Relaxed surfaces of NiRhAs6 (Pmmn)

Miller indices refer to the conventional cell with roughly a = 8.4 Å, b = 8.4 Å, c = 8.4 Å. A slab's termination, or an adsorbate's site, needn't be the most stable one. Unless it was free, the lattice is the bulk crystal's, which may come from another functional.

A (001) slab (48 As, 8 Ni and 8 Rh atoms), relaxed in r2SCAN with the first 28 atoms held:
64
Lattice="8.4298 0 0 0 8.4397 0 0 0 29.9286" pbc="T T F"
Rh 0 0 12.201
Rh 4.215 0 12.201
Rh 0 4.22 12.201
Rh 4.215 4.22 12.201
As 6.322 0.883 13.049
As 6.322 3.337 13.049
As 5.054 6.33 13.094
As 7.591 6.33 13.094
As 0.862 0.825 14.349
As 3.353 0.825 14.349
As 0.862 3.395 14.349
As 3.353 3.395 14.349
As 6.322 0.849 15.609
As 6.322 3.371 15.609
As 5.031 6.33 15.58
As 7.614 6.33 15.58
Ni 0 0 16.406
Ni 4.215 0 16.406
Ni 0 4.22 16.406
Ni 4.215 4.22 16.406
As 0.816 2.11 17.232
As 3.399 2.11 17.232
As 2.107 5.069 17.202
As 2.107 7.591 17.202
As 5.077 5.045 18.462
As 7.568 5.045 18.462
As 5.077 7.615 18.462
As 7.568 7.615 18.462
As 5.104 6.33 7.217
As 7.541 6.33 7.217
As 6.322 0.905 7.546
As 6.322 3.314 7.546
Ni 4.298 4.265 8.144
Ni 8.347 4.265 8.144
Ni 4.298 8.395 8.144
Ni 8.347 8.395 8.144
As 0.812 2.11 8.618
As 3.403 2.11 8.618
As 2.107 5.067 8.691
As 2.107 7.593 8.691
As 5.091 5.081 10.114
As 7.554 5.081 10.114
As 5.091 7.579 10.114
As 7.554 7.579 10.114
As 0.823 2.11 11.172
As 3.392 2.11 11.172
As 2.107 5.091 11.285
As 2.107 7.568 11.285
As 0.86 2.11 19.776
As 3.355 2.11 19.776
As 2.107 5.111 19.787
As 2.107 7.549 19.787
Rh 0.005 4.225 20.584
Rh 4.21 4.225 20.584
Rh 0.005 8.434 20.584
Rh 4.21 8.434 20.584
As 6.322 0.988 21.094
As 6.322 3.232 21.094
As 5.144 6.33 21.402
As 7.5 6.33 21.402
As 0.878 0.867 22.765
As 3.337 0.867 22.765
As 0.878 3.353 22.765
As 3.337 3.353 22.765

A (100) slab (48 As, 8 Ni and 8 Rh atoms), relaxed in r2SCAN with the first 32 atoms held:
64
Lattice="8.4095 0 0 0 8.4298 0 0 0 29.9927" pbc="T T F"
As 2.057 0.862 11.448
As 2.057 3.353 11.448
As 0.796 6.322 11.424
As 3.357 6.322 11.39
Ni 0 0 12.273
Rh 4.205 0 12.273
Ni 0 4.215 12.273
Rh 4.205 4.215 12.273
As 7.613 2.107 13.122
As 6.353 5.077 13.098
As 6.353 7.568 13.098
As 5.053 2.107 13.156
As 0.826 5.031 14.383
As 3.312 5.054 14.383
As 0.826 7.614 14.383
As 3.312 7.591 14.383
As 5.053 2.107 15.61
As 7.613 2.107 15.644
As 6.353 5.077 15.668
As 6.353 7.568 15.668
Ni 0 0 16.493
Rh 4.205 0 16.493
Ni 0 4.215 16.493
Rh 4.205 4.215 16.493
As 2.057 0.862 17.318
As 2.057 3.353 17.318
As 0.796 6.322 17.342
As 3.357 6.322 17.376
As 5.098 0.839 18.603
As 7.583 0.816 18.603
As 5.098 3.376 18.603
As 7.583 3.399 18.603
As 5.172 2.107 7.234
As 7.658 2.107 7.38
As 6.441 5.15 7.636
As 6.441 7.495 7.636
Rh 4.311 0.049 8.171
Rh 4.311 4.166 8.171
Ni 8.402 0.041 8.274
Ni 8.402 4.174 8.274
As 0.845 6.322 8.831
As 2.1 0.867 8.858
As 2.1 3.348 8.858
As 3.376 6.322 8.856
As 7.577 0.844 10.23
As 5.098 0.857 10.201
As 5.098 3.358 10.201
As 7.577 3.371 10.23
As 2.076 0.866 19.918
As 2.076 3.349 19.918
As 0.832 6.322 19.906
As 3.341 6.322 19.889
Ni 0.015 4.222 20.608
Ni 0.015 8.422 20.608
Rh 4.211 0.008 20.715
Rh 4.211 4.207 20.715
As 6.383 5.18 21.142
As 6.383 7.465 21.142
As 7.58 2.107 21.526
As 5.18 2.107 21.584
As 0.734 5.067 22.762
As 3.221 5.093 22.849
As 0.734 7.578 22.762
As 3.221 7.551 22.849

A (010) slab (48 As, 8 Ni and 8 Rh atoms), relaxed in r2SCAN with the first 32 atoms held:
64
Lattice="8.4095 0 0 0 8.4397 0 0 0 29.9543" pbc="T T F"
As 5.053 5.103 11.385
As 7.613 5.069 11.385
As 5.053 7.556 11.385
As 7.613 7.591 11.385
As 2.057 0.825 12.63
As 2.057 3.395 12.63
As 5.098 2.11 12.653
As 7.583 2.11 12.676
Ni 0 0 13.492
Rh 4.205 0 13.492
Ni 0 4.22 13.492
Rh 4.205 4.22 13.492
As 0.826 6.33 14.309
As 3.312 6.33 14.332
As 6.353 5.045 14.354
As 6.353 7.615 14.354
As 0.796 0.849 15.6
As 3.357 0.883 15.6
As 3.357 3.337 15.6
As 0.796 3.371 15.6
As 6.353 5.045 16.845
As 6.353 7.615 16.845
As 0.826 6.33 16.891
As 3.312 6.33 16.868
Ni 0 0 17.707
Rh 4.205 0 17.707
Ni 0 4.22 17.707
Rh 4.205 4.22 17.707
As 5.098 2.11 18.546
As 7.583 2.11 18.523
As 2.057 0.825 18.569
As 2.057 3.395 18.569
As 3.271 0.881 7.132
As 3.271 3.339 7.132
As 0.788 0.865 7.22
As 0.788 3.355 7.22
As 6.381 5.128 8.438
As 6.381 7.532 8.438
As 3.204 6.33 8.838
As 0.925 6.33 8.868
Rh 4.224 0 9.283
Rh 4.224 4.22 9.283
Ni 0.014 0.001 9.365
Ni 0.014 4.218 9.365
As 2.074 0.849 10.074
As 5.117 2.11 10.072
As 7.596 2.11 10.081
As 2.074 3.371 10.074
As 7.554 5.081 19.738
As 7.554 7.578 19.738
As 5.045 5.097 19.792
As 5.045 7.562 19.792
As 2.089 0.84 21.142
As 5.166 2.11 21.106
As 7.647 2.11 21.134
As 2.089 3.379 21.142
Ni 0.003 4.296 21.684
Ni 0.003 8.364 21.684
Rh 4.301 4.258 21.829
Rh 4.301 8.402 21.829
As 0.957 6.33 22.22
As 3.29 6.33 22.472
As 6.439 5.087 22.677
As 6.439 7.573 22.677

A (011) slab (48 As, 8 Ni and 8 Rh atoms), relaxed in r2SCAN with the first 26 atoms held:
64
Lattice="8.4397 0 0 0 11.9072 0 0 0 26.3108" pbc="T T F"
As 0.825 2.142 11.05
As 3.395 2.142 11.05
As 5.045 8.031 11.115
As 7.615 8.031 11.115
Rh 0 0.014 11.962
Rh 4.22 0.014 11.962
Ni 0 5.968 11.962
Ni 4.22 5.968 11.962
As 0.825 3.905 12.809
As 3.395 3.905 12.809
As 5.045 9.794 12.874
As 7.615 9.794 12.874
As 6.33 5.962 13.124
As 2.11 11.885 13.187
As 0.849 6.898 14.014
As 3.371 6.898 14.014
As 5.103 0.907 14.051
As 7.556 0.907 14.051
Rh 0 2.998 14.939
Rh 4.22 2.998 14.939
As 6.33 4.223 14.899
As 6.33 7.791 14.948
Ni 0 8.952 14.939
Ni 4.22 8.952 14.939
As 2.11 10.113 14.931
As 2.11 1.773 14.979
As 6.33 0.304 7.267
As 0.712 1.046 8.061
As 3.508 1.046 8.061
As 5.1 6.881 8.163
As 7.559 6.881 8.163
As 2.11 4.192 8.902
As 6.33 10.314 8.868
As 6.33 2.068 8.99
Ni 0.072 3.042 9.144
Ni 4.148 3.042 9.144
Rh 4.262 8.966 9.13
Rh 8.398 8.966 9.13
As 2.11 7.978 9.205
As 0.878 11.122 9.794
As 3.342 11.122 9.794
As 5.075 5.063 9.889
As 7.585 5.063 9.889
As 6.33 0.165 10.709
As 2.11 6.007 10.703
As 0.882 5.084 15.826
As 3.338 5.084 15.826
As 5.106 10.976 15.812
As 7.553 10.976 15.812
As 6.33 6.031 16.736
As 2.11 0.052 16.83
As 5.06 2.139 17.132
As 7.6 2.139 17.132
As 0.835 8.242 17.087
As 3.385 8.242 17.087
Ni 0.037 0.042 17.637
Ni 4.182 0.042 17.637
Rh 0.087 5.981 17.829
Rh 4.133 5.981 17.829
As 0.847 10.119 18.719
As 3.372 10.119 18.719
As 5.1 3.942 18.851
As 7.56 3.942 18.851
As 2.11 6.101 18.954

A (110) slab (48 As, 8 Ni and 8 Rh atoms), relaxed in r2SCAN with the first 26 atoms held:
64
Lattice="8.4095 0 0 0 11.9286 0 0 0 25.3928" pbc="T T F"
Ni 0 2.993 11.066
Rh 4.205 2.993 11.066
Ni 0 8.957 11.066
Rh 4.205 8.957 11.066
As 5.053 0.878 11.933
As 3.357 6.843 11.933
As 7.613 0.903 11.957
As 0.796 6.867 11.957
As 2.057 2.967 12.259
As 6.353 8.931 12.259
As 7.583 3.909 13.134
As 0.826 9.873 13.134
As 5.098 3.892 13.151
As 3.312 9.857 13.151
Ni 0 0.014 14.048
Rh 4.205 0.014 14.048
As 2.057 1.207 14.021
Ni 0 5.978 14.048
Rh 4.205 5.978 14.048
As 6.353 7.171 14.021
As 2.057 4.786 14.075
As 6.353 10.75 14.075
As 5.098 2.1 14.945
As 3.312 8.064 14.945
As 7.583 2.084 14.962
As 0.826 8.048 14.962
As 3.198 3.985 7.217
As 5.212 9.949 7.217
As 0.721 4.018 7.28
As 7.689 9.982 7.28
As 6.381 1.223 7.993
As 2.028 7.187 7.993
Rh 4.272 0.029 8.225
Rh 4.137 5.994 8.225
Ni 8.361 0.068 8.381
As 6.371 5.128 8.394
Ni 0.049 6.033 8.381
As 2.038 11.092 8.394
As 3.299 2.157 8.934
As 5.111 8.121 8.934
As 0.82 2.146 8.978
As 7.59 8.11 8.978
As 6.361 3.086 9.789
As 2.049 9.05 9.789
As 0.822 5.06 10.234
As 3.342 5.082 10.201
As 5.067 11.046 10.201
As 7.588 11.024 10.234
As 2.087 3.048 15.901
As 6.322 9.012 15.901
As 5.117 5.236 16.265
As 7.66 5.241 16.277
As 0.749 11.205 16.277
As 3.292 11.201 16.265
Ni 8.389 3.02 16.853
Ni 0.021 8.984 16.853
Rh 4.329 2.983 16.96
Rh 4.081 8.947 16.96
As 3.288 1.029 17.998
As 0.797 1.096 17.998
As 6.442 3.206 17.961
As 5.121 6.994 17.998
As 7.612 7.061 17.998
As 1.967 9.171 17.961

A (101) slab (48 As, 8 Ni and 8 Rh atoms), relaxed in r2SCAN with the first 26 atoms held:
64
Lattice="8.4298 0 0 0 11.9142 0 0 0 26.3151" pbc="T T F"
As 5.054 2.104 11.107
As 7.591 2.104 11.107
As 0.816 8.014 11.06
As 3.399 8.014 11.06
Ni 0 5.936 11.964
Ni 4.215 5.936 11.964
Rh 0 11.893 11.964
Rh 4.215 11.893 11.964
As 0.839 9.768 12.82
As 3.376 9.768 12.82
As 5.031 3.858 12.868
As 7.614 3.858 12.868
As 2.107 5.896 13.127
As 6.322 11.866 13.188
As 5.077 6.803 14.003
As 7.568 6.803 14.003
As 0.862 0.911 14.068
As 3.353 0.911 14.068
Ni 0 2.947 14.942
Ni 4.215 2.947 14.942
As 2.107 4.11 14.907
Rh 0 8.904 14.942
Rh 4.215 8.904 14.942
As 6.322 10.128 14.92
As 6.322 1.783 14.977
As 2.107 7.679 14.965
As 2.107 0.151 7.258
As 4.975 0.868 8.055
As 7.67 0.868 8.055
As 0.88 6.972 8.209
As 3.335 6.972 8.209
As 6.322 4.271 8.862
As 2.107 10.192 8.88
As 2.107 1.888 8.992
Rh 4.304 2.997 9.104
Rh 8.341 2.997 9.104
As 6.322 8.036 9.111
Ni 0.044 8.974 9.163
Ni 4.171 8.974 9.163
As 5.083 10.997 9.821
As 7.562 10.997 9.821
As 0.861 5.099 9.913
As 3.354 5.099 9.913
As 2.107 0.068 10.709
As 6.322 6.096 10.684
As 5.075 4.976 15.821
As 7.57 4.976 15.821
As 0.889 10.988 15.829
As 3.326 10.988 15.829
As 6.322 0.031 16.808
As 2.107 5.949 16.755
As 0.836 2.113 17.081
As 3.379 2.113 17.081
As 5.058 8.169 17.157
As 7.587 8.169 17.157
Ni 4.263 0.038 17.635
Ni 8.382 0.038 17.635
Rh 4.316 5.874 17.845
Rh 8.329 5.874 17.845
As 5.072 10.115 18.741
As 7.573 10.115 18.741
As 0.876 3.842 18.851
As 3.339 3.842 18.851
As 6.322 5.96 18.983

A (111) slab (72 As, 12 Ni and 12 Rh atoms), relaxed in r2SCAN with the first 38 atoms held:
96
Lattice="11.9072 0 0 -5.9392 10.3283 0 0 0 28.9235" pbc="T T F"
As 6.898 1.86 12.002
As -1.794 3.419 12.024
As 5.089 4.938 12.049
As 3.855 10.164 12.035
As 1.773 3.446 12.063
As 2.092 7.049 12.079
As 0.907 0.466 13.03
As 8.11 5.664 12.977
As 0.023 9.257 12.98
Rh 2.998 1.7 13.247
Ni 8.952 1.7 13.247
Ni 0.029 6.864 13.247
Rh 5.982 6.864 13.247
As 5.089 2.933 13.463
As 0.034 4.47 13.514
As 3.855 8.063 13.517
As -2.034 6.678 14.414
As -5.032 8.79 14.445
As -1.716 10.281 14.431
As 11.006 1.539 14.492
As 8.11 3.564 14.459
As 1.851 10.309 14.47
As 0.958 7.353 15.413
As 2.092 2.253 15.462
As 5.946 5.846 15.464
Ni 0.029 3.415 15.679
Rh 5.982 3.415 15.679
Rh -2.941 8.58 15.679
Ni 3.013 8.58 15.679
As 6.019 0.985 15.895
As -2.034 4.578 15.896
As 5.067 9.806 15.945
As 2.092 0.153 16.944
As 3.855 3.267 16.9
As 0.958 5.292 16.867
As 4.174 6.851 16.889
As 7.741 6.878 16.928
As -0.85 8.37 16.914
As 7.775 3.958 7.168
As 10.657 1.593 7.351
As -1.818 6.836 7.429
As 8.266 0.442 7.469
As 6.148 5.675 7.932
As 2.011 2.164 8.108
As 0.781 7.41 8.127
Rh -0.094 3.359 8.534
Rh 2.99 8.637 8.471
Ni 6.011 3.433 8.637
As -2.218 4.636 8.607
As 4.946 9.969 8.621
As 6.406 1.19 8.704
Ni -2.848 8.416 8.699
As 2.131 0.049 9.534
As 3.83 3.215 9.498
As 0.887 5.385 9.549
As 4.17 6.829 9.52
As 7.726 6.803 9.549
As -0.816 8.555 9.623
As -0.003 2.368 10.617
As 6.922 3.939 10.621
As 2.081 9.135 10.586
Rh 2.987 5.147 10.816
Rh 5.971 10.287 10.827
Ni 6.016 0.049 10.862
Ni -2.951 5.166 10.851
As 3.878 1.137 10.989
As 5.985 7.847 10.99
As -0.904 6.429 11.064
As -0.046 2.362 17.884
As 2.217 9.127 17.887
As 6.859 3.871 17.962
Ni 3.001 5.112 18.117
Rh 8.925 5.171 18.131
Ni -5.878 10.286 18.063
Rh 0.062 10.273 18.083
As 3.913 1.176 18.287
As -0.862 6.333 18.306
As 5.946 7.937 18.326
As 6.866 1.843 19.421
As -1.782 3.394 19.384
As 1.756 3.393 19.391
As 5.027 4.854 19.423
As 2.234 7.013 19.401
As 4.021 10.13 19.367
As 1.123 0.164 20.242
Ni 3.016 1.581 20.291
Ni 5.884 6.849 20.292
As -0.352 9.162 20.261
As 8.111 6.025 20.382
Rh 0.073 6.781 20.363
Rh 8.994 1.641 20.452
As 4.959 2.799 20.846
As 0.026 4.404 20.871
As 3.986 8.05 20.855
As -4.314 8.235 21.267
As -2.192 10.019 21.423

A (130) slab (96 As, 16 Ni and 16 Rh atoms), relaxed in r2SCAN:
128
Lattice="8.4095 0 0 0 26.6856 0 0 0 27.1612" pbc="T T F"
As 1.915 1.153 7.425
Rh 3.988 1.35 8.394
Ni 0.089 1.352 8.587
As 3.311 24.034 9.028
As 0.8 23.977 9.141
As 6.311 1.816 9.181
As 1.994 6.453 9.191
As 5.156 10.881 9.179
As 7.615 10.802 9.267
As 6.421 19.755 9.282
Rh 4.125 5.382 9.639
As 3.267 3.131 9.708
As 0.804 3.184 9.682
As 5.152 7.523 9.714
Rh 4.3 18.661 9.741
As 3.266 20.806 9.742
Ni 0.019 5.369 9.8
As 2.008 8.825 9.794
As 5.2 16.384 9.813
As 7.668 16.404 9.847
As 6.399 22.135 9.794
As 6.334 4.273 9.913
As 7.455 7.446 9.94
Ni 8.386 18.697 9.93
As 0.963 20.756 9.944
As 3.321 26.358 9.931
As 5.161 13.217 9.985
As 7.653 13.201 10.033
As 0.819 26.351 9.958
As 2.074 17.743 10.181
Rh 4.163 9.375 10.904
Rh 4.227 22.674 10.919
Ni 8.395 9.318 11.019
Ni 0.023 22.632 11.023
As 2.063 14.498 11.53
As 6.337 1.078 11.557
As 0.856 5.512 11.917
As 3.363 5.547 11.859
As 6.325 9.932 11.957
As 5.059 18.832 11.955
As 7.565 18.819 12.024
As 2.083 23.24 11.959
As 0.803 2.254 12.095
As 3.293 2.256 12.077
As 5.109 15.612 12.184
As 7.612 15.599 12.222
Rh 4.204 26.683 12.209
Ni 8.402 26.682 12.207
As 6.343 3.548 12.333
As 0.814 11.107 12.346
Ni 0.012 13.361 12.29
Rh 4.188 13.376 12.268
As 7.594 24.422 12.342
As 3.283 11.115 12.363
As 5.115 24.428 12.356
As 2.071 16.873 12.485
As 3.356 7.882 12.638
As 0.856 7.872 12.679
As 5.045 21.198 12.675
As 7.561 21.218 12.719
As 6.343 12.323 12.787
As 2.06 25.653 12.824
Rh 4.21 4.013 13.508
Ni 8.408 4.01 13.505
Rh 4.21 17.356 13.654
Ni 8.408 17.359 13.656
As 2.06 22.402 14.337
As 7.561 0.151 14.442
As 6.343 9.046 14.375
As 5.045 0.171 14.487
As 0.856 13.497 14.482
As 3.356 13.487 14.524
As 2.071 4.496 14.676
As 0.814 10.262 14.815
As 3.283 10.254 14.799
As 6.343 17.821 14.828
As 5.115 23.626 14.806
As 7.594 23.632 14.819
As 7.612 5.77 14.939
Ni 0.012 8.008 14.871
Rh 4.188 7.993 14.893
As 5.109 5.757 14.977
Rh 4.204 21.372 14.952
Ni 8.402 21.373 14.954
As 7.565 2.55 15.137
As 0.803 19.115 15.066
As 3.293 19.113 15.084
As 5.059 2.537 15.206
As 6.325 11.437 15.204
As 0.856 15.857 15.244
As 2.083 24.814 15.203
As 3.363 15.822 15.302
As 2.063 6.871 15.631
As 6.337 20.291 15.604
Ni 8.395 12.051 16.143
Ni 0.023 25.423 16.138
Rh 4.227 25.38 16.242
Rh 4.163 11.994 16.257
As 2.074 3.626 16.98
As 7.653 8.168 17.128
As 0.963 0.613 17.218
Ni 8.386 2.672 17.231
As 5.161 8.152 17.176
As 7.455 13.923 17.221
As 6.334 17.096 17.248
As 0.819 21.704 17.203
As 3.321 21.697 17.23
As 5.2 4.985 17.348
As 7.668 4.965 17.315
As 3.266 0.563 17.419
Rh 4.3 2.708 17.42
As 2.008 12.544 17.367
As 5.152 13.846 17.447
Ni 0.019 16 17.361
As 6.399 25.919 17.367
Rh 4.125 15.987 17.522
As 0.804 18.185 17.479
As 3.267 18.238 17.453
As 6.421 1.614 17.879
As 7.615 10.567 17.894
As 5.156 10.488 17.982
As 1.994 14.916 17.97
As 6.311 19.553 17.98
As 0.8 24.078 18.021
As 3.311 24.021 18.133
Ni 0.089 20.017 18.574
Rh 3.988 20.019 18.767
As 1.915 20.216 19.736

A (110) slab (48 As, 8 Ni and 8 Rh atoms), relaxed in r2SCAN with the first 26 atoms held:
64
Lattice="8.4095 0 0 0 11.9286 0 0 0 26.2686" pbc="T T F"
Ni 0 0.014 11.345
Rh 4.205 0.014 11.345
As 2.057 1.207 11.318
Ni 0 5.978 11.345
Rh 4.205 5.978 11.345
As 6.353 7.171 11.318
As 2.057 4.786 11.372
As 6.353 10.75 11.372
As 5.098 2.1 12.242
As 3.312 8.064 12.242
As 7.583 2.084 12.259
As 0.826 8.048 12.259
As 2.057 3.025 13.134
As 6.353 8.99 13.134
As 7.613 5.09 13.436
As 0.796 11.054 13.436
As 5.053 5.114 13.46
As 3.357 11.078 13.46
Ni 0 3 14.327
Rh 4.205 3 14.327
Ni 0 8.964 14.327
Rh 4.205 8.964 14.327
As 0.796 0.91 15.218
As 3.357 0.885 15.194
As 5.053 6.85 15.194
As 7.613 6.874 15.218
As 6.447 2.838 7.443
As 3.283 5.009 7.433
As 5.101 10.923 7.421
As 0.805 4.945 7.456
As 7.586 10.776 7.519
Rh 4.336 3.038 8.448
Rh 4.208 8.939 8.502
Ni 8.38 3.006 8.566
Ni 8.327 8.908 8.634
As 5.106 0.78 9.131
As 7.647 0.783 9.119
As 0.77 6.774 9.162
As 3.295 6.778 9.163
As 2.088 2.958 9.494
As 6.292 8.928 9.52
As 3.31 9.86 10.45
As 5.116 3.913 10.464
As 7.586 3.934 10.477
As 0.838 9.895 10.457
As 6.353 2.9 15.609
As 2.057 8.858 15.57
As 0.849 3.883 16.409
As 7.545 9.862 16.358
As 3.343 3.901 16.453
As 5.074 9.793 16.484
As 6.325 0.922 17.122
Ni 8.402 5.929 17.109
Ni 8.404 11.884 17.081
Rh 4.132 11.908 17.2
Rh 4.376 6.001 17.253
As 2.082 7.008 17.347
As 6.417 4.74 17.416
As 1.959 10.641 17.438
As 7.7 7.972 18.049
As 0.76 2.006 18.104
As 3.224 2.044 18.152
As 5.1 8.075 18.306
As 1.505 8.745 19.04

A (211) slab (72 As, 12 Ni and 12 Rh atoms), relaxed in r2SCAN with the first 38 atoms held:
96
Lattice="11.9072 0 0 0.0287 14.5948 0 0 0 24.7175" pbc="T T F"
As 6.847 8.514 10.613
As 6.869 1.206 10.662
Rh 2.97 2.452 10.82
Ni 8.923 2.452 10.82
Ni 2.984 9.749 10.82
Rh 8.938 9.749 10.82
As 10.978 3.697 10.978
As 11.029 10.984 11.027
As 3.826 7.588 11.341
As 3.876 0.237 11.379
As 5.99 5.101 11.528
As 5.974 12.45 11.491
As 0.93 9.486 12.047
As 0.879 2.238 12.054
As 2.063 6.153 12.358
As 2.142 13.397 12.396
Ni 5.939 0.023 12.541
Rh 11.893 0.023 12.541
As 7.762 3.679 12.536
Rh 5.954 7.321 12.541
Ni 11.907 7.321 12.541
As 4.145 10.962 12.546
As 7.713 11.002 12.518
As 4.195 3.64 12.564
As 9.765 1.244 12.687
As 9.844 8.489 12.724
As 10.978 5.155 13.035
As 11.029 12.403 13.029
As 5.934 2.191 13.591
As 5.917 9.54 13.554
As 8.081 7.053 13.742
As 8.031 14.404 13.704
As 0.879 3.657 14.056
As 0.93 10.944 14.105
Rh 2.97 4.892 14.263
Ni 8.923 4.892 14.263
Ni 2.984 12.189 14.263
Rh 8.938 12.189 14.263
As 1.278 13.14 7.231
As 5.397 8.524 7.389
As 5.094 1.282 7.479
Rh 8.988 7.268 7.511
Rh 3 14.591 7.612
Ni 8.837 0.058 7.759
As 11.861 9.952 7.916
As 11.897 2.894 8.014
As 9.94 5.216 8.053
As 9.738 12.639 8.071
As 6.935 7.025 8.612
As 6.793 14.348 8.561
As 3.888 5.825 8.928
As 10.087 1.393 9.036
As 8.232 3.849 9.04
As 1.678 1.351 9.051
Ni 3.775 8.045 9.067
As 10.102 8.553 9.088
As 8.117 11.348 9.129
Rh 0.072 12.202 9.053
Rh 6.039 4.796 9.188
As 1.588 8.625 9.165
Ni 5.978 12.235 9.248
Ni 11.901 4.885 9.288
As 3.938 13.315 9.307
As 5.194 9.948 9.359
As 5.087 2.599 9.541
As 11.817 7.059 10.128
As 11.853 14.454 10.079
As 2.121 4.688 10.238
As 2.163 11.912 10.303
As 4.982 13.555 14.525
As 5.048 6.207 14.574
As 9.729 2.672 14.841
As 9.831 9.943 14.834
As 0.056 7.451 14.949
As 0.082 0.091 15.007
As 6.908 4.745 15.589
As 6.785 12.069 15.645
Ni 0.038 9.672 15.721
As 7.929 1.224 15.807
Rh 0.108 2.394 15.843
Ni 5.946 2.518 15.834
As 7.898 8.457 15.817
As 3.811 3.355 15.942
Rh 5.891 9.822 15.851
As 3.621 10.602 15.909
As 10.186 5.984 15.971
As 1.884 13.25 16.046
As 1.818 6.141 16.08
As 10.229 13.311 16.07
As 4.65 0.643 16.427
As 5.079 7.571 16.661
As 2.032 9.119 16.752
As 0.067 11.716 16.848
As 2.279 1.835 16.876
As 0.028 4.571 16.952
As 7.247 6.549 17.332

A (101) slab (48 As, 8 Ni and 8 Rh atoms), relaxed in r2SCAN with the first 26 atoms held:
64
Lattice="8.4298 0 0 0 11.9142 0 0 0 25.4395" pbc="T T F"
Ni 0 5.936 11.088
Ni 4.215 5.936 11.088
Rh 0 11.893 11.088
Rh 4.215 11.893 11.088
As 0.839 9.768 11.945
As 3.376 9.768 11.945
As 5.031 3.858 11.992
As 7.614 3.858 11.992
As 2.107 5.896 12.251
As 6.322 11.866 12.312
As 5.077 6.803 13.127
As 7.568 6.803 13.127
As 0.862 0.911 13.192
As 3.353 0.911 13.192
As 2.107 4.11 14.031
As 6.322 10.128 14.044
As 6.322 1.783 14.102
Ni 0 2.947 14.067
Ni 4.215 2.947 14.067
As 2.107 7.679 14.089
Rh 0 8.904 14.067
Rh 4.215 8.904 14.067
As 5.077 4.982 14.941
As 7.568 4.982 14.941
As 0.862 11.004 15.006
As 3.353 11.004 15.006
As 5.093 0.933 7.24
As 7.552 0.933 7.24
As 0.874 7.011 7.342
As 3.341 7.011 7.342
As 6.322 4.265 8.03
As 2.107 10.088 8.008
Rh 4.264 3.007 8.27
Rh 8.381 3.007 8.27
As 2.107 2.05 8.359
As 6.322 8.083 8.441
Ni 0.063 8.948 8.375
Ni 4.152 8.948 8.375
As 0.867 5.134 9.02
As 3.348 5.134 9.02
As 5.082 11.001 8.953
As 7.563 11.001 8.953
As 2.107 0.044 9.778
As 6.322 6.046 9.846
As 5.069 2.085 10.234
As 7.576 2.085 10.234
As 0.839 7.971 10.239
As 3.376 7.971 10.239
As 2.107 5.953 15.873
As 6.322 0.034 15.981
As 0.833 2.168 16.32
As 3.382 2.168 16.32
As 5.06 8.181 16.279
As 7.585 8.181 16.279
Ni 0.054 0 16.89
Ni 4.161 0 16.89
Rh 4.309 5.89 16.965
Rh 8.335 5.89 16.965
As 2.107 0.24 17.904
As 5.079 10.041 17.967
As 7.566 10.041 17.967
As 0.872 3.912 18.069
As 3.343 3.912 18.069
As 6.322 6.003 18.087

A (011) slab (48 As, 8 Ni and 8 Rh atoms), relaxed in r2SCAN with the first 26 atoms held:
64
Lattice="8.4397 0 0 0 11.9072 0 0 0 25.42" pbc="T T F"
Rh 0 0.014 11.071
Rh 4.22 0.014 11.071
Ni 0 5.968 11.071
Ni 4.22 5.968 11.071
As 0.825 3.905 11.919
As 3.395 3.905 11.919
As 5.045 9.794 11.983
As 7.615 9.794 11.983
As 6.33 5.962 12.233
As 2.11 11.885 12.296
As 0.849 6.898 13.124
As 3.371 6.898 13.124
As 5.103 0.907 13.16
As 7.556 0.907 13.16
Rh 0 2.998 14.048
Rh 4.22 2.998 14.048
As 6.33 4.223 14.009
Ni 0 8.952 14.048
Ni 4.22 8.952 14.048
As 2.11 10.113 14.04
As 2.11 1.773 14.088
As 6.33 7.791 14.057
As 0.883 5.089 14.936
As 3.337 5.089 14.936
As 5.069 11.006 14.973
As 7.591 11.006 14.973
As 5.105 6.901 7.235
As 7.555 6.901 7.235
As 0.88 1.134 7.303
As 3.34 1.134 7.303
As 2.11 4.248 8.004
As 6.33 10.186 8.016
Rh 4.278 8.959 8.26
Rh 8.382 8.959 8.26
As 6.33 2.259 8.413
Ni 0.062 3.07 8.357
Ni 4.158 3.07 8.357
As 2.11 8.003 8.372
As 0.88 11.105 8.925
As 3.34 11.105 8.925
As 5.077 5.113 8.995
As 7.583 5.113 8.995
As 6.33 0.173 9.763
As 2.11 6.028 9.828
As 0.853 2.105 10.207
As 3.367 2.105 10.207
As 5.057 8.008 10.228
As 7.603 8.008 10.228
As 6.33 6.04 15.846
As 2.11 0.066 15.964
As 0.835 8.263 16.207
As 3.385 8.263 16.207
As 5.049 2.218 16.306
As 7.61 2.218 16.306
Ni 4.284 0.021 16.875
Ni 8.375 0.021 16.875
Rh 0.083 6.001 16.938
Rh 4.137 6.001 16.938
As 6.33 0.208 17.857
As 5.091 4.002 18.035
As 7.569 4.002 18.035
As 2.11 6.136 18.046
As 0.859 10.039 17.955
As 3.361 10.039 17.955
